Relaxed surfaces of Zr2AlV3 (P63/mmc)

Miller indices refer to the conventional cell with roughly a = 5.3 Å, c = 8.5 Å. A slab's termination, or an adsorbate's site, needn't be the most stable one. Unless it was free, the lattice is the bulk crystal's, which may come from another functional.

A (0001) slab (4 Al, 12 V and 8 Zr atoms, net moment 4.9 μB), relaxed in r2SCAN with the first 12 atoms held:
24
Lattice="5.2048 0 0 -2.6024 4.5756 0 0 0 30.9568" pbc="T T F"
V -0.015 1.598 11.915
V -1.246 3.769 11.915
V 1.218 3.806 11.915
Zr 2.617 1.531 13.62
Al 0.013 0 14.123
Zr 0.015 3.045 14.626
V 1.356 0.807 16.331
V 3.82 0.77 16.331
V 2.587 2.977 16.331
Zr 0.015 3.045 18.035
Al 0.013 0 18.538
Zr 2.617 1.531 19.041
V 3.712 0.432 7.507
V 3.014 3.059 7.517
V 1.234 1.09 7.557
Zr 0.052 3.035 9.258
Al -2.582 4.572 9.709
Zr 2.635 1.519 10.166
V -0.016 1.609 20.74
V -1.244 3.803 20.75
V 1.213 3.829 20.758
Zr 2.593 1.53 22.256
Al 5.191 0.017 22.975
Zr -0.022 3.053 23.211

A (10-11) slab (6 Al, 18 V and 12 Zr atoms, net moment 4.3 μB), relaxed in r2SCAN with the first 12 atoms held:
36
Lattice="5.2639 0 0 2.5732 9.9221 0 0 0 26.4567" pbc="T T F"
Zr 2.728 0.932 11.527
V 5.397 2.491 12.222
Zr 5.33 5.552 12.192
Al 2.684 9.721 12.635
V 2.722 7.042 13.023
Zr 2.728 3.966 13.081
Zr 5.33 8.586 13.747
V 1.514 1.414 14.324
V 4.01 1.413 14.326
Al 5.375 3.728 14.649
V 3.999 6.064 14.93
V 6.735 6.073 14.913
Zr 5.331 3.174 7.733
V 2.7 4.577 8.28
Zr 2.672 7.694 8.376
Al 2.704 1.863 8.594
V 5.317 9.104 8.986
Zr 5.313 6.01 9.145
Zr 5.335 0.745 9.718
V 1.275 3.517 10.197
V 4.128 3.516 10.201
Al 2.681 5.808 10.656
V 4.007 8.135 10.847
V 6.617 8.17 10.785
Zr 2.74 8.83 15.605
V 2.882 0.441 16.245
Zr 2.757 3.581 16.208
Al 5.388 7.669 16.589
V 5.385 4.983 16.969
Zr 5.433 1.904 17.145
Zr 2.76 6.489 17.643
V 4.078 9.399 18.172
V 6.785 9.38 18.193
Al 2.838 1.782 18.569
V 1.536 4.072 18.783
V 4.051 4.183 18.774

A (11-22) slab (10 Al, 30 V and 20 Zr atoms, net moment 1.2 μB), relaxed in r2SCAN with the first 22 atoms held:
60
Lattice="9.1512 0 0 0 10.2504 0 0 0 25.3186" pbc="T T F"
V 6.174 1.749 11.093
V 7.553 6.874 11.093
Zr 1.531 3.202 11.984
Zr 3.045 8.327 11.984
V 8.381 1.123 12.155
Al 4.576 3.637 12.238
V 5.345 6.248 12.155
Al 0 8.762 12.238
V 3.769 1.053 12.274
V 0.807 6.178 12.274
Zr 7.62 4.069 12.495
Zr 6.107 9.194 12.495
V 1.598 0.428 13.335
V 2.977 5.553 13.335
Zr 6.107 1.881 14.226
Zr 7.62 7.006 14.226
V 0.77 4.927 14.397
V 3.806 10.052 14.397
Al 0 2.315 14.48
V 5.382 4.857 14.516
Al 4.576 7.44 14.48
V 8.344 9.982 14.516
Zr 2.985 0.789 7.645
Zr 1.591 5.914 7.645
V 8.464 3.772 7.737
V 5.262 8.897 7.737
Al 9.118 1.134 7.831
Al 4.609 6.259 7.831
V 3.886 3.699 7.858
V 0.69 8.825 7.858
Zr 6.095 1.649 8.167
Zr 7.632 6.775 8.167
V 1.558 3.043 8.934
V 3.017 8.169 8.934
Zr 6.127 4.504 9.737
Zr 7.599 9.629 9.737
V 3.813 2.426 9.874
V 0.762 7.552 9.874
V 8.249 2.426 9.952
Al 0.009 4.975 9.997
V 5.478 7.551 9.952
Al 4.567 10.1 9.997
Zr 1.518 0.263 10.243
Zr 3.058 5.388 10.243
Zr 3.051 2.785 14.683
Zr 1.525 7.91 14.683
V 7.598 4.205 15.646
V 6.129 9.33 15.646
Zr 1.51 0.48 16.285
Zr 3.065 5.605 16.285
Al 4.482 1.068 16.658
V 5.297 3.635 16.654
Al 0.094 6.193 16.658
V 8.43 8.761 16.654
V 1.011 3.485 16.769
V 3.565 8.61 16.769
Zr 7.549 1.326 16.868
Zr 6.178 6.451 16.868
V 2.589 2.994 17.524
V 1.987 8.119 17.524

A (10-12) slab (8 Al, 24 V and 16 Zr atoms, net moment 10 μB), relaxed in r2SCAN with the first 18 atoms held:
48
Lattice="5.2639 0 0 -0.1175 12.6434 0 0 0 27.2381" pbc="T T F"
V 1.397 4.069 11.362
V 3.892 4.068 11.364
Zr 0.037 1.265 11.717
V 2.604 9.818 11.921
Al -0.007 6.159 12.407
Al 2.567 12.481 12.407
V 2.706 2.521 12.873
Zr -0.052 11.051 13.1
V 1.353 8.298 13.405
V 3.882 8.284 13.418
Zr 2.639 5.433 13.82
Zr 0.037 3.646 14.157
V 1.319 0.83 14.524
V 4.087 0.832 14.522
Zr 2.61 10.671 14.877
V 0.031 6.581 15.081
Al 2.684 2.922 15.567
Al -0.007 9.243 15.567
Zr 2.596 12.026 7.869
Zr -0.046 10.172 8.036
V 1.269 7.289 8.299
V 3.961 7.274 8.309
V 0.069 0.385 8.794
Zr 2.632 4.583 8.757
Al 0.008 3.013 9.289
Al 2.598 9.428 9.266
V 0.01 5.693 9.754
Zr 2.656 1.66 9.971
V 3.924 11.513 10.229
V 1.225 11.511 10.251
Zr -0.033 8.702 10.656
Zr 2.615 6.847 10.965
V 0.067 11.909 16.045
Zr 2.63 7.812 16.297
V 1.237 5.017 16.637
V 4.029 5.031 16.663
Zr 0.065 2.236 17.005
Zr 2.768 0.359 17.371
V 1.391 10.25 17.57
V 3.954 10.261 17.608
Zr 0.012 7.445 17.992
V 2.645 3.389 18.2
Al 2.619 6.059 18.705
Al 0.065 12.37 18.681
V 2.611 8.741 19.077
Zr 0.031 4.521 19.247
V 4.077 1.86 19.536
V 1.328 2.038 19.636

A (20-21) slab (10 Al, 30 V and 20 Zr atoms, net moment 8.5 μB), relaxed in r2SCAN with the first 20 atoms held:
60
Lattice="5.2639 0 0 2.5732 18.2315 0 0 0 25.4709" pbc="T T F"
Al 5.257 17.106 10.787
V 2.706 5.686 10.885
Zr 2.639 11.967 11.026
V 3.892 14.777 10.983
V 6.661 14.777 10.981
Zr 5.301 7.315 11.397
Al 2.684 3.152 11.883
Zr 2.639 17.22 12.371
V 4.044 9.774 12.718
V 6.573 9.77 12.737
Zr 5.301 12.567 12.742
V 2.722 0.624 12.852
Al 2.684 7.429 12.978
V 2.706 14.241 13.076
Zr 5.33 2.29 13.217
V 1.319 5.1 13.175
V 4.087 5.1 13.172
Zr 5.301 15.869 13.588
Al 2.684 11.706 14.074
Zr 5.33 7.542 14.563
Al 5.309 4.179 7.657
Zr 2.688 0.195 8.187
V 5.314 1.684 8.464
Zr 2.631 13.845 8.539
V 3.895 10.909 8.632
V 6.68 10.872 8.596
Al 5.257 8.531 8.677
Zr 2.683 3.398 8.813
V 5.268 15.415 8.759
V 1.322 6.182 8.894
V 3.967 6.159 8.852
Zr 2.628 16.975 9.329
Al 5.284 12.89 9.738
Zr 2.643 8.71 10.129
V 1.368 1.197 10.483
V 4.015 1.196 10.49
Zr 5.32 4.066 10.559
V 5.298 10.321 10.659
Zr 2.723 2.903 14.989
V 2.705 9.197 15.049
V 1.543 0.016 15.09
V 3.93 0.016 15.077
Al 2.676 15.926 15.14
V 5.394 4.508 15.281
Zr 5.318 10.831 15.355
V 3.998 13.608 15.512
V 6.622 13.61 15.505
Zr 2.694 6.17 15.873
Al 5.373 1.966 16.246
Zr 5.306 16.051 16.639
V 1.381 8.728 16.936
V 4.074 8.745 17
Zr 2.668 11.429 17.048
V 2.673 17.638 17.188
Al 5.317 6.333 17.272
V 4.008 3.948 17.386
V 1.466 4 17.386
V 5.297 12.951 17.445
Zr 2.738 0.991 17.451
Zr 2.672 14.599 17.772

A (11-21) slab (10 Al, 30 V and 20 Zr atoms, net moment 8 μB), relaxed in r2SCAN with the first 24 atoms held:
60
Lattice="9.1512 0 0 4.5756 9.2061 0 0 0 27.0378" pbc="T T F"
Zr 10.682 7.248 11.244
Al 4.576 7.731 11.385
Zr 7.62 8.213 11.529
V 8.381 5.273 11.917
V 7.553 0.651 11.982
V 3.769 5.234 12.049
Zr 3.045 2.277 12.493
Al 9.151 2.76 12.633
Zr 6.107 3.242 12.777
V 5.345 0.302 13.165
V 10.75 4.886 13.23
V 0.807 0.263 13.297
Zr 6.107 6.512 13.741
Al 9.151 6.995 13.881
Zr 12.196 7.478 14.025
V 3.806 4.537 14.413
V 8.344 4.498 14.545
V 7.553 9.121 14.478
Zr 7.62 1.541 14.989
Al 4.576 2.025 15.129
Zr 1.531 2.507 15.273
V 6.174 4.15 15.726
V 5.345 8.772 15.661
V 9.958 8.733 15.793
Zr 2.967 3.764 7.66
Al 9.141 4.196 7.764
Zr 6.108 4.885 7.985
V 5.243 1.845 8.237
V 9.929 1.732 8.383
V 10.73 6.292 8.397
Zr 6.136 7.979 8.84
Al 9.143 8.455 8.962
Zr 12.156 8.998 9.112
V 3.767 5.99 9.434
V 3.045 1.405 9.617
V 8.265 5.962 9.559
Zr 7.578 2.99 9.955
Al 4.577 3.533 10.142
Zr 10.676 3.996 10.305
V 0.728 1.005 10.638
V 6.119 5.669 10.619
V 5.468 1.05 10.724
Zr 10.667 5.78 16.258
Al 4.586 6.257 16.394
Zr 7.605 6.778 16.47
V 8.213 3.76 17.032
V 12.149 8.335 17.024
V 3.792 3.745 17.097
Zr 2.996 0.815 17.447
Al 9.163 1.292 17.556
Zr 6.105 1.731 17.737
V 10.707 3.487 18.165
V 9.807 8.105 18.169
V 5.555 7.942 18.374
Zr 6.06 4.939 18.605
Al 9.042 5.601 18.822
Zr 2.991 5.896 18.898
V 7.155 7.688 19.173
V 3.941 2.988 19.31
V 8.208 3.082 19.391

A (10-13) slab (10 Al, 30 V and 20 Zr atoms, net moment 11.7 μB), relaxed in r2SCAN with the first 18 atoms held:
60
Lattice="5.2639 0 0 2.4557 16.1925 0 0 0 27.0992" pbc="T T F"
V 2.706 1.147 11.944
Al 5.257 4.806 12.197
V 2.604 8.49 12.435
Zr 5.183 12.541 13.033
V 3.775 15.358 13.233
V 6.543 15.361 13.232
Zr 5.301 2 13.423
Zr 2.639 3.818 13.441
Al 2.567 11.006 13.431
V 1.353 6.709 13.593
V 3.882 6.693 13.603
Zr 5.212 9.469 13.831
V 2.589 13.548 14.411
Al 2.684 1.014 14.665
V 5.295 4.697 14.902
Zr 2.61 8.749 15.5
V 3.97 11.568 15.699
V 6.465 11.566 15.7
V 2.521 16.06 7.568
Zr 2.637 4.012 8.297
V 3.961 6.744 8.39
V 1.264 6.75 8.384
Al 5.27 2.355 8.495
Zr 5.212 9.645 8.692
Zr 2.54 11.555 8.717
V 6.459 14.207 8.736
V 3.698 14.176 8.826
Zr 2.642 0.851 8.913
V 5.279 4.896 9.489
Al 2.593 8.667 9.725
V 5.188 12.278 10.001
Zr 0.032 0.14 10.541
V 1.429 2.996 10.701
V 3.875 2.992 10.701
Zr 2.619 5.784 10.919
Zr 5.229 7.65 10.963
Al 5.138 14.807 10.993
V 3.932 10.515 11.101
V 6.483 10.496 11.127
Zr 2.523 13.26 11.36
Al 5.259 7.203 15.855
Zr 5.176 14.373 15.905
Zr 0.069 0.043 15.956
V 1.303 2.875 16.169
V 4.096 2.853 16.164
Zr 2.642 5.657 16.34
V 5.28 9.724 16.839
Al 2.58 13.334 17.179
V 2.676 1.001 17.337
Zr 5.286 4.986 17.953
V 3.926 7.824 18.036
V 1.338 7.805 18.058
Zr 2.602 10.446 18.274
Zr 5.211 12.372 18.256
V 6.454 15.364 18.295
Al 2.711 3.49 18.403
V 3.876 15.378 18.447
Zr 5.364 1.852 18.605
V 2.684 6.082 19.253
Al 5.24 9.712 19.465

A (20-23) slab (12 Al, 36 V and 24 Zr atoms, net moment 12.5 μB), relaxed in r2SCAN with the first 28 atoms held:
72
Lattice="5.2639 0 0 2.4557 22.2741 0 0 0 26.7534" pbc="T T F"
Zr 5.301 2.052 11.391
Al 5.257 6.995 11.38
Zr 5.212 11.935 11.371
Zr 5.183 17.271 11.674
V 3.882 9.242 12.079
V 1.353 9.254 12.063
V 5.177 20.306 12.173
Al 2.684 0.737 12.277
V 2.706 3.46 12.357
V 3.97 14.536 12.435
V 6.465 14.535 12.437
Zr 2.639 6.476 12.881
Zr 2.61 11.811 13.184
Al 2.567 16.753 13.173
Zr 2.522 21.694 13.164
Zr 5.301 4.755 13.468
V 3.927 19.012 13.857
V 6.455 19 13.873
V 5.295 7.791 13.967
Al 5.257 10.496 14.07
V 1.319 2.019 14.231
V 4.087 2.021 14.229
V 5.279 13.218 14.15
Zr 5.212 16.234 14.675
Al 2.684 4.238 14.967
Zr 2.639 9.179 14.958
Zr 5.183 21.57 14.978
Zr 2.61 14.514 15.262
Zr 5.158 21.927 7.83
Zr 2.652 4.923 8.063
Zr 2.526 20.111 8.278
V 5.329 0.789 8.621
Al 5.287 3.487 8.685
V 5.279 6.223 8.843
V 3.84 17.306 8.962
V 6.535 17.292 8.97
Zr 5.254 9.273 9.543
Zr 2.663 2.203 9.595
Al 5.171 19.561 9.599
Zr 5.205 14.694 9.791
Zr 2.629 7.473 9.961
V 3.804 21.772 10.25
V 6.49 21.777 10.23
V 2.624 10.513 10.374
V 3.861 4.831 10.543
Al 2.578 13.2 10.512
V 1.446 4.836 10.552
V 2.58 15.913 10.623
Zr 2.544 19.028 11.088
V 1.313 6.501 15.745
V 4.08 6.502 15.724
V 2.561 17.566 15.678
Al 2.569 20.27 15.793
V 0.197 0.71 15.933
V 1.36 11.777 15.93
V 3.928 11.803 15.916
Zr 5.314 3.811 16.481
Zr 5.198 18.899 16.615
Zr 5.281 9.088 16.732
Al 5.299 14.033 16.691
Zr 2.724 1.982 17.074
V 3.983 16.284 17.255
V 6.494 16.412 17.312
V 2.636 5.101 17.505
Al 2.693 7.823 17.636
V 2.688 10.526 17.618
V 6.515 21.679 17.64
V 3.968 21.669 17.656
Zr 5.332 6.382 18.394
Al 5.382 1.609 18.462
V 4.062 3.841 19.046
V 1.312 3.955 19.112

A (11-23) slab (12 Al, 36 V and 24 Zr atoms, net moment 5.5 μB), relaxed in r2SCAN with the first 29 atoms held:
72
Lattice="9.1512 0 0 4.5756 11.7869 0 0 0 26.6458" pbc="T T F"
Zr 6.107 0.228 11.215
V 8.381 2.431 11.296
V 7.553 8.28 11.347
V 3.769 2.34 11.399
Zr 10.682 4.505 11.524
Al 4.576 4.883 11.856
Zr 7.62 5.259 12.19
V 1.598 1.524 12.322
V 5.345 7.463 12.271
V 9.958 7.372 12.374
Zr 12.196 9.537 12.498
Al 9.151 9.915 12.83
V 3.806 0.708 13.246
Zr 6.107 10.291 13.165
V 8.344 0.616 13.349
V 2.977 6.556 13.297
Zr 6.107 2.781 13.473
Al 9.151 3.16 13.805
Zr 3.045 3.535 14.14
V 9.921 5.739 14.22
V 5.382 5.648 14.324
V 10.75 11.587 14.272
Zr 7.62 7.813 14.448
Al 4.576 8.191 14.78
Zr 10.682 8.567 15.115
V 7.553 4.832 15.246
V 12.957 10.771 15.195
V 8.344 10.679 15.299
Zr 1.531 1.058 15.423
V 3.834 5.812 7.64
Zr 10.814 8.042 7.791
Al 4.636 8.303 8.024
V 5.233 10.931 8.421
Zr 7.623 8.814 8.519
V 9.842 10.789 8.533
V 10.808 5.033 8.601
Zr 7.583 1.232 8.744
Al 4.563 1.535 9.017
Zr 1.537 2.031 9.388
V 3.83 4.09 9.47
V 8.471 4.057 9.538
V 12.196 9.964 9.473
Zr 6.097 6.249 9.619
Al 9.12 6.647 9.883
Zr 3.069 6.997 10.241
V 9.941 9.162 10.279
V 6.173 3.214 10.424
V 5.48 9.187 10.366
Zr 7.618 11.253 10.55
Al 4.572 11.668 10.883
Al 4.588 1.419 15.772
Zr 7.602 1.862 16.047
V 5.346 4.029 16.173
V 6.154 9.871 16.228
V 10.012 3.874 16.312
Zr 3.039 6.027 16.325
Al 9.158 6.412 16.785
Zr 6.079 6.848 17.011
V 3.739 9.018 17.119
V 8.501 9.045 17.163
V 3.042 3.044 17.267
Zr 10.679 11.06 17.255
Al 4.498 11.573 17.65
Zr 7.586 11.782 17.907
V 9.786 2.278 18.121
Zr 7.542 4.235 18.087
V 5.537 2.109 18.262
V 10.86 7.851 18.332
Al 4.591 4.866 18.63
V 7.155 1.521 18.885
Zr 10.784 4.883 18.856
V 3.321 7.257 18.945
